Relaxed crystal structures

Hf3ZrN (Cm), relaxed in r2SCAN:
{"group": "Cm", "cell": {"a": 11.709, "b": 3.22, "c": 5.649, "beta": 118.95}, "sites": [["N", "2a", 0, 0, 0], ["Zr", "2a", 0.129, 0, 0.4608], ["Hf", "2a", 0.6248, 0, 0.9721], ["Hf", "2a", 0.874, 0, 0.5459], ["Hf", "2a", 0.3765, 0, 0.0344]]}
